Relaxed structures from a DFT study of Mg in place of Al paired with O in place of N at the 180° domain wall on (21-30) in wurtzite AlN

They can include metastable forms and reference structures, such as a clean host or a free molecule. Learned potentials proposed many of the starting structures, and made any amorphous part.

The defect with the wall at one place (Al107MgN107O), relaxed in r2SCAN+rVV10:
216
Lattice="9.9454 0 0 0 8.2116 0 -0.0002 2.931 27.5021" pbc="T T T"
N 2.641 0.242 0.38
N 7.612 0.243 0.38
Al 4.555 0.254 0.386
Al 9.526 0.254 0.389
N 0.153 1.986 0.721
Al 2.068 1.972 0.722
N 5.125 1.986 0.719
Al 7.04 1.973 0.722
N 2.636 5.529 1.401
Al 4.556 5.532 1.409
N 7.608 5.529 1.4
Al 9.528 5.532 1.41
N 0.167 7.281 1.717
Al 2.053 7.274 1.706
N 5.139 7.281 1.715
Al 7.025 7.275 1.706
N 2.65 2.591 2.393
Al 4.54 2.59 2.389
N 7.623 2.592 2.393
Al 9.513 2.59 2.389
N 0.164 4.343 2.732
Al 2.056 4.348 2.724
N 5.137 4.343 2.731
Al 7.028 4.348 2.725
N 2.646 7.868 3.404
Al 4.542 7.87 3.409
N 7.618 7.869 3.404
Al 9.515 7.871 3.41
N 0.159 1.417 3.746
Al 2.057 1.414 3.746
N 5.132 1.417 3.745
Al 7.03 1.415 3.746
N 2.646 4.932 4.42
Al 4.543 4.932 4.424
N 7.619 4.933 4.421
Al 9.515 4.932 4.424
N 0.16 6.692 4.757
Al 2.059 6.692 4.756
N 5.132 6.692 4.757
Al 7.031 6.693 4.756
N 2.646 2.001 5.439
Al 4.545 2.001 5.44
N 7.619 2.002 5.439
Al 9.518 2.001 5.44
N 0.16 3.761 5.775
Al 2.057 3.761 5.771
N 5.133 3.761 5.775
Al 7.029 3.761 5.772
N 2.646 7.277 6.45
Al 4.544 7.279 6.449
Al 9.516 7.279 6.449
N 7.619 7.277 6.45
N 0.159 0.825 6.791
Al 2.056 0.823 6.786
N 5.132 0.825 6.792
Al 7.029 0.823 6.787
N 2.651 4.35 7.464
Al 4.542 4.345 7.471
Al 9.515 4.345 7.471
N 7.623 4.35 7.465
N 0.164 6.102 7.8
Al 2.054 6.103 7.806
N 5.136 6.102 7.802
Al 7.027 6.104 7.807
N 2.653 1.412 8.48
Al 4.539 1.419 8.49
N 7.626 1.413 8.482
Al 9.512 1.419 8.489
N 0.15 3.164 8.793
Al 2.07 3.161 8.786
N 5.123 3.164 8.795
Al 7.043 3.162 8.788
N 2.64 6.707 9.475
Al 4.555 6.721 9.473
N 7.611 6.709 9.476
Al 9.526 6.721 9.47
Al 2.068 8.438 9.81
Al 7.04 8.44 9.812
N 0.154 8.45 9.815
N 5.126 8.451 9.817
Al 0.254 3.772 10.57
N 2.169 3.76 10.565
Al 5.226 3.772 10.572
N 7.14 3.761 10.569
Al 2.741 5.49 10.906
N 4.656 5.504 10.903
Al 7.713 5.492 10.908
N 9.628 5.504 10.897
Al 0.252 9.05 11.595
N 2.172 9.046 11.587
Al 5.224 9.05 11.597
N 7.143 9.048 11.59
Al 2.754 2.581 11.893
N 4.642 2.588 11.903
Al 7.728 2.582 11.895
N 9.614 2.587 11.898
Al 0.27 6.109 12.564
N 2.16 6.109 12.575
Al 5.239 6.108 12.572
N 7.129 6.111 12.581
Al 2.752 7.865 12.912
N 4.644 7.86 12.919
Al 7.726 7.866 12.912
N 9.616 7.859 12.913
Al 0.264 3.176 13.594
N 2.162 3.173 13.59
Al 5.238 3.176 13.598
N 7.136 3.176 13.598
Al 2.747 4.931 13.931
N 4.647 4.934 13.929
Al 7.729 4.935 13.929
N 9.622 4.939 13.91
Al 0.268 8.442 14.608
N 2.164 8.446 14.609
Al 5.234 8.448 14.611
N 7.132 8.448 14.612
Al 2.746 1.997 14.944
N 4.647 1.996 14.945
Al 7.728 1.994 14.944
N 9.622 1.983 14.931
Al 0.26 5.509 15.616
N 2.167 5.514 15.625
Al 5.234 5.526 15.614
N 7.125 5.527 15.631
Al 2.743 7.276 15.969
N 4.643 7.278 15.967
Al 7.734 7.28 15.96
N 9.626 7.277 15.964
Al 0.261 2.591 16.626
N 2.168 2.586 16.637
Al 5.233 2.571 16.638
N 7.124 2.576 16.652
Al 7.74 4.32 16.916
N 9.571 4.312 16.877
Al 2.768 4.342 16.977
N 4.69 4.339 16.966
Al 0.261 7.87 17.669
N 2.167 7.863 17.665
Al 5.233 7.871 17.652
N 7.125 7.853 17.653
Al 2.739 9.627 18
N 4.642 9.624 18
Al 7.739 9.616 17.995
N 9.628 9.639 17.992
Mg 0.299 4.925 18.676
N 2.343 4.928 18.678
Al 5.112 4.928 18.678
O 7.121 4.925 18.677
Al 2.768 6.694 19.019
N 4.69 6.705 19.022
Al 7.741 6.752 19.03
N 9.572 6.79 19.038
Al 0.258 10.204 19.709
N 2.166 10.207 19.7
Al 5.235 10.191 19.696
N 7.127 10.198 19.684
N 4.691 3.744 20.048
Al 2.768 3.752 20.039
Al 7.74 3.708 20.086
N 9.571 3.687 20.117
Al 0.261 7.276 20.712
N 2.168 7.274 20.712
Al 5.233 7.278 20.728
N 7.124 7.264 20.718
Al 2.744 9.034 21.056
N 4.646 9.035 21.058
Al 7.735 9.03 21.058
N 9.624 9.028 21.076
Al 0.26 4.327 21.737
N 2.167 4.337 21.73
Al 5.235 4.344 21.745
N 7.125 4.351 21.728
Al 2.743 6.099 22.068
N 4.643 6.1 22.072
Al 7.734 6.102 22.076
N 9.626 6.096 22.075
N 7.134 9.624 22.745
Al 0.263 9.624 22.759
N 2.164 9.622 22.753
Al 5.234 9.623 22.752
Al 2.749 3.17 23.087
N 4.648 3.17 23.091
Al 7.731 3.171 23.089
N 9.622 3.17 23.113
Al 0.266 6.688 23.764
N 2.163 6.686 23.765
Al 5.235 6.689 23.764
N 7.134 6.687 23.763
Al 2.752 8.444 24.101
N 4.65 8.447 24.105
Al 7.727 8.446 24.1
N 9.622 8.445 24.111
Al 0.268 3.757 24.796
N 2.16 3.761 24.781
Al 5.238 3.756 24.787
N 7.129 3.762 24.777
Al 2.754 5.514 25.123
N 4.645 5.513 25.118
Al 7.728 5.515 25.123
N 9.617 5.514 25.122
Al 0.269 9.041 25.806
N 2.156 9.035 25.795
Al 5.242 9.042 25.804
N 7.128 9.036 25.794
Al 2.739 10.784 26.103
N 4.659 10.787 26.111
Al 7.712 10.786 26.102
N 9.632 10.786 26.117
Al 0.254 6.133 26.791
N 2.17 6.119 26.792
Al 5.226 6.132 26.789
N 7.141 6.12 26.791
Al 2.74 7.851 27.126
N 4.655 7.863 27.131
Al 7.713 7.851 27.125
N 9.627 7.863 27.134

The defect with the wall at one place (Al107MgN107O), relaxed in r2SCAN+rVV10:
216
Lattice="9.9454 0 0 0 8.2116 0 -0.0002 2.931 27.5021" pbc="T T T"
N 2.645 0.242 0.373
N 7.617 0.242 0.374
Al 4.559 0.254 0.38
Al 9.532 0.254 0.375
N 0.156 1.986 0.7
Al 2.072 1.973 0.713
N 5.13 1.985 0.713
Al 7.044 1.972 0.715
N 2.641 5.528 1.395
Al 4.56 5.531 1.404
N 7.613 5.529 1.396
Al 9.534 5.531 1.4
N 0.171 7.28 1.703
Al 2.057 7.274 1.7
N 5.144 7.281 1.712
Al 7.031 7.274 1.702
N 2.656 2.59 2.383
Al 4.545 2.589 2.383
N 7.625 2.592 2.388
Al 9.517 2.591 2.366
N 0.168 4.339 2.717
Al 2.06 4.346 2.719
N 5.141 4.343 2.728
Al 7.031 4.348 2.719
N 2.648 7.867 3.4
Al 4.544 7.869 3.406
N 7.624 7.867 3.403
Al 9.524 7.869 3.4
N 0.161 1.421 3.71
Al 2.058 1.415 3.737
N 5.14 1.415 3.743
Al 7.036 1.413 3.739
N 2.651 4.928 4.416
Al 4.545 4.931 4.42
N 7.622 4.929 4.42
Al 9.522 4.922 4.412
N 0.161 6.673 4.733
Al 2.059 6.688 4.752
N 5.14 6.691 4.756
Al 7.037 6.689 4.751
N 2.657 2.002 5.427
Al 4.543 2.002 5.431
N 7.619 1.998 5.449
Al 9.532 1.993 5.414
N 0.161 3.758 5.768
Al 2.06 3.757 5.772
N 5.139 3.758 5.774
Al 7.032 3.76 5.768
N 2.658 7.27 6.447
Al 9.532 7.279 6.427
Al 4.543 7.269 6.451
N 7.618 7.28 6.46
N 0.182 0.789 6.666
Al 7.009 0.808 6.748
Al 2.041 0.818 6.768
N 5.134 0.826 6.798
N 2.655 4.345 7.463
Al 4.54 4.343 7.463
N 7.62 4.325 7.469
Al 9.535 4.356 7.471
N 0.158 6.123 7.796
Al 2.056 6.105 7.804
N 5.142 6.098 7.807
Al 7.035 6.095 7.803
N 2.615 1.407 8.484
Al 4.507 1.408 8.484
O 7.494 1.406 8.483
Mg 9.589 1.405 8.482
Al 2.04 3.188 8.828
N 5.134 3.16 8.822
Al 7.009 3.207 8.83
N 0.18 3.287 8.847
N 2.654 6.678 9.501
Al 4.541 6.681 9.499
N 7.621 6.694 9.492
Al 9.537 6.677 9.516
N 5.134 8.451 9.832
N 0.18 8.368 9.936
Al 2.04 8.434 9.855
Al 7.01 8.416 9.871
N 7.618 3.74 10.509
N 2.658 3.755 10.525
Al 4.543 3.756 10.524
Al 9.532 3.759 10.523
N 0.157 5.508 10.886
Al 2.053 5.513 10.861
N 5.143 5.515 10.856
Al 7.038 5.513 10.859
N 2.657 9.035 11.541
Al 4.543 9.036 11.539
N 7.619 9.039 11.519
Al 9.532 9.018 11.55
N 0.161 2.576 11.882
Al 2.059 2.58 11.874
N 5.139 2.583 11.874
Al 7.032 2.583 11.88
N 2.65 6.104 12.554
Al 4.548 6.103 12.553
N 7.622 6.103 12.55
Al 9.526 6.107 12.566
N 0.16 7.863 12.924
Al 2.056 7.864 12.892
N 5.14 7.864 12.887
Al 7.034 7.863 12.889
N 2.649 3.168 13.569
Al 4.545 3.171 13.567
N 7.623 3.168 13.567
Al 9.524 3.169 13.57
N 0.162 4.927 13.918
Al 2.058 4.927 13.905
N 5.136 4.929 13.907
Al 7.032 4.927 13.905
Al 4.546 8.449 14.587
N 2.656 8.454 14.585
N 7.625 8.455 14.58
Al 9.518 8.45 14.604
N 0.167 1.996 14.929
Al 2.058 1.995 14.928
N 5.14 1.994 14.92
Al 7.03 1.997 14.927
N 2.656 5.517 15.6
Al 4.542 5.523 15.607
N 7.629 5.517 15.598
Al 9.516 5.523 15.613
N 0.151 7.268 15.925
Al 2.072 7.266 15.908
N 5.127 7.269 15.912
Al 7.045 7.266 15.905
N 2.644 2.601 16.597
Al 4.558 2.614 16.593
N 7.615 2.6 16.596
Al 9.531 2.615 16.598
N 0.157 4.344 16.94
Al 2.071 4.332 16.931
N 5.13 4.344 16.934
Al 7.044 4.332 16.93
Al 0.259 7.878 17.698
N 2.173 7.867 17.688
Al 5.23 7.878 17.691
N 7.144 7.866 17.685
Al 2.745 9.597 18.029
N 4.66 9.61 18.025
Al 7.716 9.596 18.029
N 9.631 9.61 18.029
Al 0.257 4.944 18.718
N 2.177 4.942 18.708
Al 5.228 4.944 18.715
N 7.149 4.941 18.707
Al 2.76 6.687 19.014
N 4.646 6.693 19.021
Al 7.732 6.687 19.013
N 9.618 6.693 19.025
Al 0.272 10.214 19.697
N 2.162 10.216 19.701
Al 5.244 10.214 19.695
N 7.135 10.216 19.7
Al 2.757 3.761 20.032
N 4.648 3.756 20.038
Al 7.729 3.76 20.032
N 9.62 3.756 20.04
Al 0.27 7.283 20.718
N 2.167 7.281 20.712
Al 5.243 7.283 20.716
N 7.139 7.281 20.711
Al 2.755 9.038 21.054
N 4.653 9.041 21.053
Al 7.728 9.038 21.054
N 9.625 9.041 21.054
Al 0.269 4.345 21.732
N 2.166 4.345 21.728
Al 5.242 4.344 21.732
N 7.138 4.345 21.728
Al 2.754 6.105 22.064
N 4.653 6.104 22.064
Al 7.726 6.105 22.064
N 9.625 6.104 22.065
Al 0.267 9.625 22.747
N 2.166 9.626 22.747
Al 5.24 9.625 22.747
N 7.139 9.625 22.747
Al 2.756 3.174 23.079
N 4.652 3.173 23.083
Al 7.728 3.174 23.079
N 9.625 3.173 23.083
Al 0.269 6.692 23.756
N 2.166 6.689 23.758
Al 5.241 6.691 23.758
N 7.139 6.689 23.758
Al 2.756 8.447 24.095
N 4.653 8.449 24.1
Al 7.729 8.447 24.095
N 9.626 8.449 24.099
Al 0.27 3.758 24.779
N 2.162 3.763 24.773
Al 5.243 3.757 24.779
N 7.134 3.762 24.773
Al 2.759 5.516 25.115
N 4.649 5.514 25.111
Al 7.731 5.516 25.115
N 9.621 5.514 25.108
Al 0.273 9.043 25.797
N 2.159 9.037 25.789
Al 5.245 9.042 25.798
N 7.131 9.036 25.789
Al 2.743 10.786 26.096
N 4.663 10.788 26.104
Al 7.714 10.785 26.095
N 9.633 10.788 26.101
Al 0.259 6.134 26.777
N 2.174 6.121 26.783
Al 5.23 6.132 26.783
N 7.145 6.119 26.786
Al 2.745 7.852 27.119
N 4.659 7.863 27.126
Al 7.716 7.851 27.119
N 9.63 7.863 27.122

The defect with the wall at one place (Al107MgN107O), relaxed in r2SCAN+rVV10:
216
Lattice="9.9454 0 0 0 8.2116 0 -0.0002 2.931 27.5021" pbc="T T T"
N 2.642 0.242 0.374
N 7.614 0.242 0.374
Al 4.556 0.253 0.38
Al 9.529 0.254 0.38
N 0.155 1.985 0.714
Al 2.07 1.972 0.716
N 5.127 1.984 0.714
Al 7.042 1.972 0.717
N 2.638 5.528 1.395
Al 4.558 5.53 1.403
N 7.611 5.528 1.396
Al 9.53 5.531 1.403
N 0.168 7.28 1.709
Al 2.055 7.274 1.7
N 5.141 7.28 1.71
Al 7.027 7.274 1.701
N 2.652 2.59 2.387
Al 4.543 2.589 2.383
N 7.625 2.591 2.389
Al 9.515 2.589 2.383
N 0.167 4.343 2.724
Al 2.058 4.347 2.718
N 5.139 4.342 2.725
Al 7.03 4.348 2.72
N 2.648 7.867 3.398
Al 4.545 7.869 3.404
N 7.621 7.868 3.399
Al 9.517 7.87 3.403
N 0.162 1.415 3.739
Al 2.06 1.413 3.74
N 5.135 1.415 3.74
Al 7.033 1.414 3.742
N 2.65 4.931 4.413
Al 4.545 4.931 4.418
N 7.622 4.932 4.416
Al 9.518 4.932 4.415
N 0.162 6.691 4.75
Al 2.061 6.691 4.75
N 5.135 6.691 4.752
Al 7.034 6.693 4.752
N 2.649 1.999 5.433
Al 4.548 1.999 5.434
N 7.622 2.001 5.436
Al 9.521 1.999 5.433
N 0.163 3.76 5.762
Al 2.059 3.76 5.763
N 5.137 3.759 5.768
Al 7.032 3.761 5.767
N 2.649 7.275 6.444
Al 4.547 7.278 6.445
N 7.621 7.277 6.447
Al 9.52 7.278 6.443
N 0.16 0.824 6.785
Al 2.057 0.821 6.78
N 5.137 0.824 6.787
Al 7.034 0.823 6.786
N 2.656 4.349 7.454
Al 4.544 4.344 7.462
N 7.626 4.349 7.462
Al 9.519 4.343 7.457
N 0.166 6.097 7.791
Al 2.056 6.1 7.799
N 5.14 6.099 7.799
Al 7.03 6.103 7.804
N 2.658 1.409 8.473
Al 4.541 1.415 8.483
N 7.628 1.413 8.488
Al 9.52 1.418 8.489
N 0.162 3.166 8.77
Al 2.075 3.159 8.776
N 5.124 3.163 8.788
Al 7.042 3.163 8.783
N 2.639 6.7 9.47
Al 4.549 6.714 9.468
N 7.616 6.706 9.475
Al 9.537 6.713 9.465
N 0.166 8.436 9.798
Al 2.073 8.434 9.802
N 5.126 8.444 9.811
Al 7.038 8.433 9.809
Al 0.255 3.762 10.556
N 2.178 3.753 10.558
Al 5.217 3.78 10.559
N 7.121 3.771 10.574
Al 2.729 5.489 10.909
N 4.647 5.505 10.906
Al 7.726 5.492 10.903
N 9.636 5.502 10.9
N 2.183 9.045 11.579
Al 5.212 9.033 11.592
N 7.121 9.036 11.604
Al 0.255 9.052 11.576
Al 7.744 2.551 11.816
N 9.564 2.551 11.788
Al 2.772 2.578 11.889
N 4.679 2.581 11.887
Al 0.262 6.112 12.585
N 2.16 6.106 12.584
Al 5.236 6.113 12.568
N 7.121 6.098 12.572
Al 2.74 7.866 12.917
N 4.635 7.858 12.924
Al 7.739 7.858 12.912
N 9.622 7.876 12.911
Mg 0.297 3.168 13.593
N 2.339 3.168 13.593
Al 5.114 3.171 13.6
O 7.119 3.167 13.597
Al 2.766 4.932 13.938
N 4.688 4.947 13.94
Al 7.738 4.99 13.949
N 9.569 5.032 13.954
Al 0.256 8.443 14.63
N 2.163 8.446 14.619
Al 5.234 8.429 14.618
N 7.125 8.436 14.605
Al 7.736 1.948 15.002
N 9.569 1.926 15.033
Al 2.764 1.992 14.955
N 4.689 1.983 14.965
Al 0.259 5.515 15.628
N 2.166 5.513 15.63
Al 5.231 5.518 15.647
N 7.122 5.503 15.637
Al 2.742 7.274 15.975
N 4.644 7.273 15.978
Al 7.733 7.269 15.976
N 9.622 7.267 15.994
N 2.165 2.576 16.649
N 7.124 2.59 16.647
Al 0.258 2.566 16.654
Al 5.233 2.583 16.664
Al 2.741 4.338 16.986
N 4.641 4.34 16.991
Al 7.732 4.341 16.995
N 9.624 4.336 16.993
Al 0.262 7.864 17.675
N 2.161 7.861 17.671
Al 5.234 7.862 17.669
N 7.133 7.862 17.663
Al 2.746 9.62 18.008
N 4.646 9.62 18.01
Al 7.728 9.621 18.01
N 9.621 9.62 18.03
Al 0.264 4.928 18.683
N 2.162 4.928 18.683
Al 5.234 4.929 18.684
N 7.133 4.929 18.681
Al 2.749 6.687 19.022
N 4.648 6.688 19.022
Al 7.724 6.689 19.022
N 9.62 6.686 19.027
Al 0.265 10.209 19.71
N 2.163 10.209 19.703
Al 5.234 10.208 19.703
N 7.132 10.21 19.698
Al 2.75 3.757 20.037
N 4.648 3.756 20.037
Al 7.724 3.757 20.038
N 9.62 3.758 20.041
Al 0.264 7.276 20.718
N 2.162 7.276 20.716
Al 5.236 7.276 20.715
N 7.134 7.277 20.714
Al 2.751 9.035 21.055
N 4.648 9.034 21.056
Al 7.723 9.036 21.054
N 9.621 9.035 21.061
Al 0.264 4.344 21.732
N 2.162 4.344 21.73
Al 5.237 4.343 21.73
N 7.134 4.344 21.729
Al 2.751 6.102 22.069
N 4.648 6.102 22.069
Al 7.724 6.103 22.068
N 9.621 6.103 22.071
N 2.163 9.623 22.749
Al 5.236 9.622 22.749
N 7.135 9.623 22.748
Al 0.264 9.622 22.752
Al 2.752 3.171 23.081
N 4.649 3.171 23.083
Al 7.725 3.172 23.081
N 9.621 3.172 23.085
Al 0.265 6.69 23.761
N 2.163 6.687 23.762
Al 5.238 6.69 23.76
N 7.135 6.688 23.761
Al 2.753 8.445 24.097
N 4.65 8.447 24.102
Al 7.726 8.446 24.097
N 9.622 8.447 24.104
Al 0.267 3.756 24.781
N 2.158 3.761 24.774
Al 5.239 3.756 24.78
N 7.131 3.761 24.773
Al 2.755 5.514 25.118
N 4.645 5.512 25.113
Al 7.728 5.514 25.118
N 9.618 5.512 25.114
Al 0.27 9.041 25.8
N 2.156 9.035 25.791
Al 5.242 9.041 25.799
N 7.129 9.035 25.791
Al 2.74 10.784 26.097
N 4.66 10.787 26.105
Al 7.712 10.785 26.097
N 9.632 10.787 26.105
Al 0.255 6.132 26.785
N 2.17 6.118 26.787
Al 5.228 6.131 26.784
N 7.143 6.118 26.787
Al 2.742 7.85 27.12
N 4.656 7.862 27.126
Al 7.714 7.85 27.121
N 9.628 7.862 27.126

The defect with the wall at one place (Al107MgN107O), relaxed in r2SCAN+rVV10:
216
Lattice="9.9454 0 0 0 8.2116 0 -0.0002 2.931 27.5021" pbc="T T T"
N 2.641 0.241 0.374
N 7.613 0.242 0.374
Al 4.555 0.253 0.379
Al 9.528 0.254 0.38
N 0.154 1.985 0.713
Al 2.068 1.972 0.716
N 5.126 1.985 0.713
Al 7.041 1.972 0.716
N 2.637 5.528 1.395
Al 4.557 5.531 1.403
N 7.609 5.529 1.395
Al 9.529 5.531 1.403
N 0.167 7.28 1.709
Al 2.053 7.274 1.7
N 5.14 7.28 1.709
Al 7.026 7.274 1.701
N 2.651 2.591 2.386
Al 4.541 2.59 2.381
N 7.623 2.592 2.387
Al 9.514 2.59 2.382
N 0.165 4.343 2.725
Al 2.056 4.348 2.719
N 5.138 4.343 2.725
Al 7.029 4.348 2.719
N 2.646 7.867 3.398
Al 4.543 7.87 3.403
N 7.619 7.868 3.398
Al 9.515 7.87 3.403
N 0.16 1.416 3.737
Al 2.057 1.413 3.738
N 5.133 1.416 3.737
Al 7.03 1.414 3.74
N 2.647 4.932 4.415
Al 4.543 4.933 4.417
N 7.619 4.933 4.415
Al 9.516 4.933 4.417
N 0.16 6.693 4.752
Al 2.059 6.692 4.751
N 5.133 6.692 4.752
Al 7.032 6.694 4.752
N 2.647 2 5.429
Al 4.545 2 5.43
N 7.619 2.001 5.431
Al 9.517 2 5.43
N 0.16 3.758 5.763
Al 2.057 3.759 5.767
N 5.133 3.759 5.766
Al 7.03 3.761 5.767
N 2.646 7.278 6.447
Al 4.545 7.279 6.447
N 7.619 7.28 6.447
Al 9.518 7.279 6.448
N 0.158 0.828 6.783
Al 2.055 0.827 6.78
N 5.135 0.827 6.782
Al 7.031 0.829 6.783
N 2.646 4.342 7.459
Al 4.541 4.347 7.454
N 7.619 4.345 7.46
Al 9.518 4.345 7.453
N 0.158 6.1 7.797
Al 2.053 6.099 7.795
N 5.133 6.104 7.8
Al 7.03 6.103 7.795
N 2.651 1.415 8.471
Al 4.539 1.413 8.476
N 7.625 1.418 8.482
Al 9.52 1.41 8.486
N 0.163 3.172 8.801
Al 2.054 3.169 8.818
N 5.135 3.168 8.802
Al 7.021 3.173 8.81
N 2.651 6.683 9.49
Al 4.533 6.698 9.493
N 7.627 6.694 9.492
Al 9.519 6.69 9.5
N 0.162 8.428 9.795
Al 2.074 8.434 9.794
N 5.12 8.443 9.802
Al 7.039 8.439 9.798
N 2.656 3.767 10.486
Al 4.568 3.794 10.472
N 7.577 3.786 10.49
Al 9.517 3.782 10.475
N 0.155 5.511 10.83
Al 2.07 5.496 10.827
N 5.118 5.528 10.826
Al 7.029 5.516 10.815
N 2.185 9.039 11.572
Al 5.216 9.035 11.582
N 7.118 9.023 11.596
Al 0.259 9.052 11.571
N 9.571 2.527 11.823
Al 7.723 2.527 11.86
Al 2.768 2.555 11.919
N 4.715 2.577 11.9
Al 0.253 6.117 12.619
N 2.181 6.107 12.605
Al 5.216 6.124 12.605
N 7.129 6.102 12.599
Al 7.744 7.848 12.906
Al 2.744 7.859 12.913
N 4.633 7.867 12.923
N 9.624 7.875 12.911
Mg 0.302 3.167 13.589
N 2.334 3.167 13.598
Al 5.129 3.171 13.597
O 7.119 3.167 13.597
Al 2.77 4.93 13.934
N 4.684 4.94 13.945
Al 7.743 4.991 13.946
N 9.57 5.024 13.96
Al 0.26 8.445 14.63
N 2.166 8.447 14.617
Al 5.238 8.435 14.618
N 7.129 8.438 14.601
Al 7.744 1.943 15.011
N 9.574 1.928 15.036
Al 2.767 1.991 14.958
N 4.691 1.987 14.966
Al 0.264 5.513 15.633
N 2.169 5.511 15.631
N 7.125 5.5 15.637
Al 5.234 5.517 15.651
Al 2.744 7.272 15.972
N 4.647 7.274 15.975
Al 7.735 7.268 15.974
N 9.625 7.265 15.992
N 7.126 2.589 16.649
Al 0.262 2.566 16.656
N 2.168 2.575 16.651
Al 5.235 2.583 16.665
Al 2.744 4.338 16.988
N 4.644 4.34 16.993
Al 7.735 4.341 16.996
N 9.627 4.335 16.995
Al 0.265 7.863 17.674
N 2.164 7.86 17.669
Al 5.236 7.862 17.668
N 7.135 7.862 17.661
Al 2.749 9.619 18.009
N 4.648 9.619 18.01
Al 7.73 9.62 18.012
N 9.623 9.619 18.032
Al 0.266 4.927 18.685
N 2.164 4.928 18.684
Al 5.236 4.928 18.685
N 7.135 4.929 18.682
Al 2.751 6.687 19.022
N 4.65 6.688 19.022
Al 7.726 6.689 19.022
N 9.622 6.686 19.027
Al 0.267 10.208 19.711
N 2.165 10.208 19.704
Al 5.236 10.207 19.703
N 7.134 10.209 19.699
Al 2.752 3.756 20.038
N 4.649 3.756 20.038
Al 7.725 3.757 20.038
N 9.622 3.757 20.042
Al 0.265 7.276 20.718
N 2.163 7.275 20.715
Al 5.238 7.275 20.715
N 7.135 7.276 20.713
Al 2.752 9.034 21.056
N 4.649 9.034 21.056
Al 7.725 9.036 21.055
N 9.622 9.034 21.062
Al 0.265 4.344 21.733
N 2.163 4.343 21.73
Al 5.238 4.343 21.731
N 7.135 4.344 21.729
Al 2.752 6.102 22.069
N 4.649 6.102 22.068
Al 7.724 6.103 22.068
N 9.622 6.102 22.071
N 2.163 9.622 22.749
Al 5.237 9.622 22.75
N 7.135 9.623 22.748
Al 0.264 9.622 22.753
Al 2.753 3.171 23.081
N 4.649 3.171 23.084
Al 7.726 3.171 23.081
N 9.622 3.171 23.085
Al 0.265 6.69 23.761
N 2.163 6.687 23.761
Al 5.238 6.689 23.76
N 7.136 6.688 23.76
Al 2.753 8.445 24.098
N 4.65 8.447 24.102
Al 7.726 8.445 24.097
N 9.622 8.447 24.104
Al 0.267 3.756 24.781
N 2.158 3.761 24.774
Al 5.24 3.756 24.78
N 7.131 3.761 24.773
Al 2.755 5.514 25.118
N 4.645 5.512 25.113
Al 7.728 5.514 25.117
N 9.618 5.512 25.114
Al 0.27 9.041 25.801
N 2.156 9.035 25.791
Al 5.242 9.041 25.799
N 7.128 9.035 25.791
Al 2.739 10.784 26.097
N 4.659 10.787 26.104
Al 7.712 10.784 26.097
N 9.632 10.787 26.105
Al 0.254 6.132 26.784
N 2.17 6.118 26.786
Al 5.227 6.131 26.784
N 7.142 6.119 26.786
Al 2.741 7.85 27.12
N 4.655 7.862 27.126
Al 7.713 7.85 27.12
N 9.627 7.862 27.127
